Relaxed structures from a DFT study of these cases:
- (tert-butyl)phosphine adsorbed on amorphous Al2O3 with 7.2 OH per nm²
- the reaction PH2(tBu) → C4H10P* + H* (by P-H scission, with the H going to the surface's O; PH2(tBu) = (tert-butyl)phosphine) on amorphous Al2O3 with 7.2 OH per nm²
- the reaction O-H* + PH2(tBu) → O-PH(tBu)* + H2 (PH2(tBu) = (tert-butyl)phosphine) on amorphous Al2O3 with 7.2 OH per nm²
- the reaction PH2(tBu) → PH(tBu)* + H* (PH2(tBu) = (tert-butyl)phosphine) on amorphous Al2O3 with 7.2 OH per nm²
- the reaction O-H* + PH2(tBu) → O-PH2* + isobutane (PH2(tBu) = (tert-butyl)phosphine) on amorphous Al2O3 with 7.2 OH per nm²

They can include metastable forms and reference structures, such as a clean host or a free molecule. Learned potentials proposed many of the starting structures, and made any amorphous part.

A slab (Al36H15O61P), relaxed in r2SCAN+rVV10 with the first 52 atoms held:
113
Lattice="10.3634 0 0 -0.0736 10.699 0 0 0 30" pbc="T T F"
H 0.559 4.656 6
H 9.607 0.713 6.199
H 5.632 10.403 6.731
O 0.467 5.129 6.829
O 9.748 10.666 6.761
H 9.216 6.821 7.071
O 5.081 10.394 7.52
H 5.85 3.325 7.611
H 1.074 0.032 7.696
O 8.667 6.339 7.703
O 9.895 2.857 7.856
O 7.309 9.059 7.923
O 7.394 1.112 8.008
O 5.21 2.731 8.013
O 2.407 3.369 8.13
Al 9.449 4.684 8.081
Al 1.776 5.05 8.104
O 2.843 6.349 8.106
Al 8.641 10.293 8.097
O 1.708 0.529 8.281
Al 1.059 2.227 8.485
Al 5.694 1.061 8.626
O 7.882 4.029 8.639
O 9.609 8.793 8.656
Al 8.473 2.212 8.85
Al 5.698 9.097 8.78
Al 8.071 7.672 8.858
O 3.776 9.044 9.201
Al 3.864 3.176 9.336
O 0.419 4.942 9.326
O 9.387 0.712 9.424
Al 3.141 7.388 9.432
O 4.031 1.361 9.509
O 6.329 7.542 9.528
Al 2.936 10.63 9.5
O 5.972 10.427 9.972
Al 6.879 4.149 10.114
O 0.801 2.328 10.245
O 5.134 4.168 10.174
Al 10.305 8.272 10.16
O 1.593 7.613 10.329
O 9.011 7.104 10.36
O 7.605 2.534 10.503
O 2.728 4.054 10.619
Al 0.226 0.58 10.739
O 4.096 6.629 10.674
Al 0.954 4.024 10.781
O 1.936 10.629 10.955
O 7.274 5.504 11.122
Al 5.875 6.843 11.183
O 9.971 9.604 11.252
Al 4.009 4.947 11.604
Al 5.882 10.121 11.638
Al 8.893 5.931 11.706
O 10.07 4.56 11.958
Al 8.01 1.816 12.096
Al 1.988 7.281 12.08
O 9.731 1.316 12.197
O 6.366 8.451 12.192
O 4.382 10.547 12.486
O 6.871 0.553 12.586
O 2.477 5.656 12.567
O 5.236 5.973 12.621
O 0.277 7.437 12.673
Al 2.549 10.405 12.689
O 4.482 3.605 12.815
Al 10.097 9.145 12.904
O 2.749 8.531 13.065
O 7.601 3.116 13.186
O 2.292 1.461 13.264
O 8.625 5.926 13.518
O 0.894 10.242 13.525
Al 0.389 1.228 13.712
Al 3.496 2.548 13.806
Al 6.004 3.349 13.804
Al 9.708 4.361 13.833
Al 7.065 8.514 13.87
Al 5.349 0.239 14.026
O 8.814 8.619 13.956
Al 2.259 5.409 14.298
Al 5.139 6.158 14.325
O 0.198 2.889 14.354
O 5.056 1.916 14.499
Al 9.952 7.057 14.462
O 0.56 5.534 14.556
O 2.585 3.729 14.811
O 6.497 7.152 14.803
O 6.594 9.985 14.793
O 9.374 0.833 14.885
H 1.642 3.348 14.875
O 6.035 4.727 14.935
O 3.496 6.566 14.885
Al 2.844 8.365 14.935
O 3.838 10.041 14.875
Al 7.651 5.634 15.106
O 0.981 8.065 15.177
O 8.651 4.159 15.374
Al 9.224 2.502 15.719
Al 8.01 10.656 15.67
H 3.787 10.197 15.834
O 8.855 6.763 15.945
H 0.812 8.439 16.051
O 7.632 1.604 16.317
H 8.56 7.605 16.35
O 3.034 8.644 16.681
O 8.423 9.422 16.82
H 6.99 1.891 16.965
P 1.188 1.399 17.126
O 10.254 2.347 17.138
H 2.956 7.919 17.3
H 8.91 9.654 17.611
H 0.743 0.218 17.815
H 1.88 1.861 18.287

A slab (Al36H15O61P), relaxed in r2SCAN+rVV10 with the first 52 atoms held:
113
Lattice="10.3634 0 0 -0.0736 10.699 0 0 0 30" pbc="T T F"
H 0.559 4.656 6
H 9.607 0.713 6.198
H 5.632 10.403 6.731
O 0.467 5.129 6.828
O 9.748 10.666 6.761
H 9.216 6.821 7.071
O 5.081 10.394 7.52
H 5.85 3.325 7.611
H 1.074 0.032 7.696
O 8.667 6.339 7.703
O 9.895 2.857 7.856
O 7.309 9.059 7.923
O 7.394 1.112 8.008
O 5.21 2.731 8.013
O 2.407 3.369 8.13
Al 9.449 4.684 8.081
Al 1.776 5.05 8.104
O 2.843 6.349 8.106
Al 8.641 10.293 8.097
O 1.708 0.529 8.281
Al 1.059 2.227 8.485
Al 5.694 1.061 8.626
O 7.882 4.029 8.639
O 9.609 8.793 8.656
Al 8.473 2.212 8.85
Al 5.698 9.097 8.78
Al 8.071 7.672 8.858
O 3.776 9.044 9.201
Al 3.864 3.176 9.336
O 0.419 4.942 9.326
O 9.387 0.712 9.424
Al 3.141 7.388 9.432
O 4.031 1.361 9.509
O 6.329 7.542 9.528
Al 2.936 10.63 9.5
O 5.972 10.427 9.972
Al 6.879 4.149 10.114
O 0.801 2.328 10.245
O 5.134 4.168 10.174
Al 10.305 8.272 10.16
O 1.593 7.613 10.329
O 9.011 7.104 10.36
O 7.605 2.534 10.503
O 2.728 4.054 10.619
Al 0.226 0.58 10.739
O 4.096 6.629 10.674
Al 0.954 4.024 10.781
O 1.936 10.629 10.955
O 7.274 5.504 11.122
Al 5.875 6.843 11.183
O 9.971 9.604 11.252
Al 4.009 4.947 11.604
Al 5.877 10.119 11.64
Al 8.895 5.931 11.708
O 10.072 4.557 11.96
Al 8.002 1.815 12.094
Al 1.989 7.276 12.081
O 9.725 1.32 12.19
O 6.362 8.451 12.193
O 4.378 10.547 12.493
O 6.868 0.551 12.586
O 2.479 5.651 12.57
O 5.235 5.973 12.621
O 0.278 7.43 12.668
Al 2.546 10.4 12.687
O 4.486 3.604 12.812
Al 10.1 9.136 12.901
O 2.743 8.532 13.068
O 7.6 3.112 13.187
O 2.292 1.451 13.286
O 8.626 5.922 13.52
O 0.887 10.244 13.523
Al 0.371 1.229 13.697
Al 3.5 2.548 13.799
Al 6.006 3.346 13.81
Al 9.712 4.36 13.836
Al 7.067 8.513 13.872
O 8.815 8.609 13.946
Al 5.354 0.235 14.033
Al 2.262 5.401 14.302
Al 5.141 6.157 14.325
O 0.208 2.886 14.358
O 5.054 1.913 14.498
Al 9.95 7.054 14.466
O 0.564 5.533 14.557
O 2.584 3.718 14.812
O 6.497 7.151 14.803
O 6.604 9.984 14.796
O 9.382 0.837 14.889
H 1.634 3.345 14.868
O 6.037 4.727 14.935
O 3.495 6.563 14.886
Al 2.843 8.357 14.941
O 3.865 10.019 14.892
Al 7.653 5.634 15.11
O 0.978 8.068 15.178
O 8.655 4.157 15.372
Al 9.223 2.503 15.727
Al 8.021 10.648 15.678
O 8.855 6.763 15.945
H 3.859 10.119 15.861
H 0.793 8.471 16.036
O 7.627 1.6 16.31
H 8.572 7.607 16.36
H 1.695 0.955 16.475
O 3.037 8.647 16.684
O 8.455 9.42 16.822
H 7.037 1.859 17.018
O 10.252 2.375 17.143
H 2.914 7.946 17.323
H 9.14 9.69 17.446
P 0.72 1.06 17.538
H 1.695 1.608 18.426

A slab (Al36C4H23O61P), relaxed in r2SCAN+rVV10 with the first 52 atoms held:
125
Lattice="10.3634 0 0 -0.0736 10.699 0 0 0 30" pbc="T T F"
H 0.559 4.656 6
H 9.607 0.713 6.198
H 5.632 10.403 6.731
O 0.467 5.129 6.828
O 9.748 10.666 6.761
H 9.216 6.821 7.071
O 5.081 10.394 7.52
H 5.85 3.325 7.611
H 1.074 0.032 7.696
O 8.667 6.339 7.703
O 9.895 2.857 7.856
O 7.309 9.059 7.923
O 7.394 1.112 8.008
O 5.21 2.731 8.013
O 2.407 3.369 8.13
Al 9.449 4.684 8.081
Al 1.776 5.05 8.104
O 2.843 6.349 8.106
Al 8.641 10.293 8.097
O 1.708 0.529 8.281
Al 1.059 2.227 8.485
Al 5.694 1.061 8.626
O 7.882 4.029 8.639
O 9.609 8.793 8.656
Al 8.473 2.212 8.85
Al 5.698 9.097 8.78
Al 8.071 7.672 8.858
O 3.776 9.044 9.201
Al 3.864 3.176 9.336
O 0.419 4.942 9.326
O 9.387 0.712 9.424
Al 3.141 7.388 9.432
O 4.031 1.361 9.509
O 6.329 7.542 9.528
Al 2.936 10.63 9.5
O 5.972 10.427 9.972
Al 6.879 4.149 10.114
O 0.801 2.328 10.245
O 5.134 4.168 10.174
Al 10.305 8.272 10.16
O 1.593 7.613 10.329
O 9.011 7.104 10.36
O 7.605 2.534 10.503
O 2.728 4.054 10.619
Al 0.226 0.58 10.739
O 4.096 6.629 10.674
Al 0.954 4.024 10.782
O 1.936 10.629 10.955
O 7.274 5.504 11.122
Al 5.875 6.843 11.183
O 9.971 9.604 11.252
Al 4.009 4.947 11.604
Al 5.886 10.124 11.643
Al 8.892 5.937 11.703
O 10.054 4.547 11.955
Al 8.016 1.817 12.09
Al 1.984 7.267 12.083
O 9.745 1.334 12.202
O 6.366 8.448 12.191
O 4.385 10.531 12.503
O 6.89 0.552 12.578
O 2.473 5.648 12.565
O 5.233 5.97 12.622
O 0.261 7.419 12.661
Al 2.548 10.392 12.688
O 4.516 3.566 12.768
Al 10.09 9.121 12.897
O 2.73 8.53 13.067
O 7.637 3.118 13.195
O 2.298 1.431 13.295
O 8.606 5.921 13.517
O 0.874 10.224 13.533
Al 0.398 1.205 13.698
Al 3.485 2.582 13.815
Al 6.009 3.33 13.786
Al 9.671 4.369 13.812
Al 7.054 8.502 13.871
O 8.804 8.613 13.951
Al 5.325 0.227 14.053
O 0.286 2.911 14.348
Al 2.26 5.354 14.307
Al 5.122 6.137 14.327
O 5.059 1.909 14.5
O 0.543 5.519 14.533
Al 9.95 7.044 14.468
H 1.238 3.249 14.663
O 2.604 3.73 14.774
O 6.481 7.142 14.807
O 6.598 9.982 14.792
O 9.362 0.916 14.875
O 6.043 4.711 14.921
O 3.482 6.561 14.877
Al 2.837 8.332 14.942
O 3.854 10.002 14.91
Al 7.636 5.633 15.103
O 0.969 8.056 15.18
O 8.658 4.142 15.365
Al 8.027 10.648 15.645
Al 9.151 2.502 15.806
O 8.845 6.747 15.944
H 3.846 10.1 15.879
H 0.788 8.463 16.037
H 1.697 1.207 16.217
O 7.597 1.574 16.338
H 8.573 7.593 16.359
O 3.028 8.603 16.692
O 8.523 9.445 16.788
H 6.951 1.797 17.008
O 10.228 2.378 17.169
H 2.793 3.476 17.18
H 3.908 1.295 17.327
H 2.939 7.868 17.298
P 0.877 1.144 17.41
H 9.235 9.729 17.376
C 2.446 3.344 18.206
C 3.459 1.047 18.296
H 1.539 3.937 18.333
H 3.191 10.669 18.317
C 2.191 1.874 18.521
H 3.211 3.736 18.887
H 4.195 1.271 19.075
C 1.71 1.719 19.967
H 0.765 2.245 20.125
H 1.563 0.669 20.229
H 2.447 2.143 20.655

A slab (Al36C4H23O61P), relaxed in r2SCAN+rVV10 with the first 52 atoms held:
125
Lattice="10.3634 0 0 -0.0736 10.699 0 0 0 30" pbc="T T F"
H 0.559 4.656 6
H 9.607 0.713 6.198
H 5.632 10.403 6.731
O 0.467 5.129 6.828
O 9.748 10.666 6.761
H 9.216 6.821 7.071
O 5.081 10.394 7.52
H 5.85 3.325 7.611
H 1.074 0.032 7.696
O 8.667 6.339 7.703
O 9.895 2.857 7.856
O 7.309 9.059 7.923
O 7.394 1.112 8.008
O 5.21 2.731 8.013
O 2.407 3.369 8.13
Al 9.449 4.684 8.081
Al 1.776 5.05 8.104
O 2.843 6.349 8.106
Al 8.641 10.293 8.097
O 1.708 0.529 8.281
Al 1.059 2.227 8.485
Al 5.694 1.061 8.626
O 7.882 4.029 8.639
O 9.609 8.793 8.656
Al 8.473 2.212 8.85
Al 5.698 9.097 8.78
Al 8.071 7.672 8.858
O 3.776 9.044 9.201
Al 3.864 3.176 9.336
O 0.419 4.942 9.326
O 9.387 0.712 9.424
Al 3.141 7.388 9.432
O 4.031 1.361 9.509
O 6.329 7.542 9.528
Al 2.936 10.63 9.5
O 5.972 10.427 9.972
Al 6.879 4.149 10.114
O 0.801 2.328 10.245
O 5.134 4.168 10.174
Al 10.305 8.272 10.16
O 1.593 7.613 10.329
O 9.011 7.104 10.36
O 7.605 2.534 10.503
O 2.728 4.054 10.619
Al 0.226 0.58 10.739
O 4.096 6.629 10.674
Al 0.954 4.024 10.782
O 1.936 10.629 10.955
O 7.274 5.504 11.122
Al 5.875 6.843 11.183
O 9.971 9.604 11.252
Al 4.009 4.947 11.604
Al 5.876 10.12 11.64
Al 8.894 5.931 11.709
O 10.071 4.558 11.961
Al 8.002 1.816 12.095
Al 1.988 7.277 12.08
O 9.725 1.319 12.19
O 6.362 8.452 12.194
O 4.376 10.546 12.494
O 6.865 0.554 12.586
O 2.477 5.652 12.566
O 5.235 5.973 12.621
O 0.279 7.432 12.671
Al 2.544 10.399 12.688
O 4.489 3.602 12.809
Al 10.096 9.137 12.901
O 2.744 8.531 13.069
O 7.602 3.113 13.188
O 2.291 1.449 13.284
O 8.626 5.922 13.521
O 0.885 10.242 13.524
Al 0.37 1.227 13.7
Al 3.499 2.547 13.793
Al 6.007 3.344 13.812
Al 9.71 4.359 13.837
Al 7.065 8.513 13.873
O 8.813 8.609 13.946
Al 5.352 0.236 14.033
Al 2.259 5.4 14.297
Al 5.141 6.154 14.325
O 0.208 2.886 14.358
O 5.052 1.913 14.5
Al 9.952 7.056 14.468
O 0.562 5.533 14.558
O 2.578 3.717 14.797
O 6.496 7.15 14.804
O 6.6 9.984 14.796
O 9.373 0.839 14.884
H 1.624 3.342 14.851
O 6.038 4.726 14.936
O 3.495 6.557 14.883
Al 2.847 8.353 14.939
O 3.859 10.022 14.893
Al 7.654 5.635 15.112
O 0.984 8.068 15.183
O 8.655 4.158 15.374
Al 9.222 2.501 15.73
Al 8.018 10.648 15.681
O 8.855 6.766 15.946
H 3.862 10.118 15.862
H 0.803 8.451 16.052
O 7.623 1.6 16.312
H 8.574 7.612 16.361
H 1.599 0.844 16.503
O 3.058 8.621 16.684
O 8.453 9.418 16.823
H 7.039 1.856 17.027
O 10.255 2.379 17.142
H 3.412 2.346 17.311
H 2.983 7.898 17.305
H 9.138 9.709 17.441
P 0.662 1.04 17.592
H 2.188 3.562 17.701
C 2.806 2.765 18.119
H 3.184 10.694 18.348
C 1.944 1.691 18.777
H 3.485 3.213 18.855
C 2.798 0.497 19.204
H 0.585 3.126 19.682
H 2.128 10.452 19.737
H 3.596 0.831 19.875
C 1.206 2.28 19.981
H 0.564 1.535 20.458
H 1.927 2.631 20.725

A slab (Al36C4H25O61P), relaxed in r2SCAN+rVV10 with the first 52 atoms held:
127
Lattice="10.3634 0 0 -0.0736 10.699 0 0 0 30" pbc="T T F"
H 0.559 4.656 6
H 9.607 0.713 6.198
H 5.632 10.403 6.731
O 0.467 5.129 6.828
O 9.748 10.666 6.761
H 9.216 6.821 7.071
O 5.081 10.394 7.52
H 5.85 3.325 7.611
H 1.074 0.032 7.696
O 8.667 6.339 7.703
O 9.895 2.857 7.856
O 7.309 9.059 7.923
O 7.394 1.112 8.008
O 5.21 2.731 8.013
O 2.407 3.369 8.13
Al 9.449 4.684 8.081
Al 1.776 5.05 8.104
O 2.843 6.349 8.106
Al 8.641 10.293 8.097
O 1.708 0.529 8.281
Al 1.059 2.227 8.485
Al 5.694 1.061 8.626
O 7.882 4.029 8.639
O 9.609 8.793 8.656
Al 8.473 2.212 8.85
Al 5.698 9.097 8.78
Al 8.071 7.672 8.858
O 3.776 9.044 9.201
Al 3.864 3.176 9.336
O 0.419 4.942 9.326
O 9.387 0.712 9.424
Al 3.141 7.388 9.432
O 4.031 1.361 9.509
O 6.329 7.542 9.528
Al 2.936 10.63 9.5
O 5.972 10.427 9.972
Al 6.879 4.149 10.114
O 0.801 2.328 10.245
O 5.134 4.168 10.174
Al 10.305 8.272 10.16
O 1.593 7.613 10.329
O 9.011 7.104 10.36
O 7.605 2.534 10.503
O 2.728 4.054 10.619
Al 0.226 0.58 10.739
O 4.096 6.629 10.674
Al 0.954 4.024 10.782
O 1.936 10.629 10.955
O 7.274 5.504 11.122
Al 5.875 6.843 11.183
O 9.971 9.604 11.252
Al 4.009 4.947 11.604
Al 5.919 10.12 11.647
Al 8.891 5.935 11.704
O 10.029 4.53 11.941
Al 8.043 1.831 12.085
Al 2.011 7.267 12.067
O 9.758 1.328 12.209
O 6.395 8.435 12.211
O 4.408 10.527 12.493
O 6.903 0.58 12.577
O 2.472 5.646 12.565
O 5.234 5.973 12.623
O 0.287 7.438 12.625
O 4.524 3.539 12.737
Al 2.567 10.396 12.678
Al 10.108 9.129 12.901
O 2.76 8.535 13.037
O 7.705 3.146 13.212
O 2.311 1.432 13.322
O 8.631 5.988 13.506
O 0.895 10.229 13.526
Al 0.418 1.214 13.702
Al 6.024 3.313 13.743
Al 3.502 2.59 13.831
Al 9.509 4.369 13.815
Al 7.079 8.401 13.897
Al 5.357 0.208 14.039
O 8.839 8.605 14.006
Al 2.243 5.343 14.306
Al 5.141 6.107 14.331
Al 9.961 7.003 14.344
O 0.225 2.925 14.353
O 5.091 1.89 14.48
O 0.513 5.485 14.521
H 1.16 3.276 14.644
O 2.599 3.726 14.781
O 6.635 9.939 14.76
O 9.432 0.884 14.913
O 5.928 4.623 14.912
O 3.49 6.556 14.863
O 6.52 7.072 14.894
Al 2.861 8.314 14.901
O 3.902 9.967 14.9
O 0.99 8.032 15.084
O 8.614 4.144 15.443
Al 8.08 10.594 15.586
Al 7.374 5.46 15.66
Al 9.206 2.485 15.865
H 0.806 8.494 15.911
H 3.891 10.031 15.871
O 9.101 6.87 16.186
O 7.68 1.468 16.397
H 8.787 7.834 16.437
O 2.96 8.61 16.666
O 8.581 9.322 16.706
H 6.935 1.739 16.933
H 6.957 5.608 17.177
H 3.031 7.85 17.243
O 10.199 2.455 17.269
H 0.512 3.128 17.355
P 10.19 6.261 17.428
H 8.779 9.567 17.611
H 0.386 7.549 17.667
H 7.518 7.354 18.611
H 7.778 4.732 18.753
H 9.361 4.042 19.117
C 9.319 6.228 19.082
C 8.679 4.863 19.349
C 8.331 7.358 19.338
H 8.831 8.331 19.322
H 0.952 5.629 19.796
C 0.179 6.374 20.01
H 0.628 7.368 19.951
H 7.891 7.239 20.334
H 8.409 4.801 20.407
H 10.216 6.207 21.039
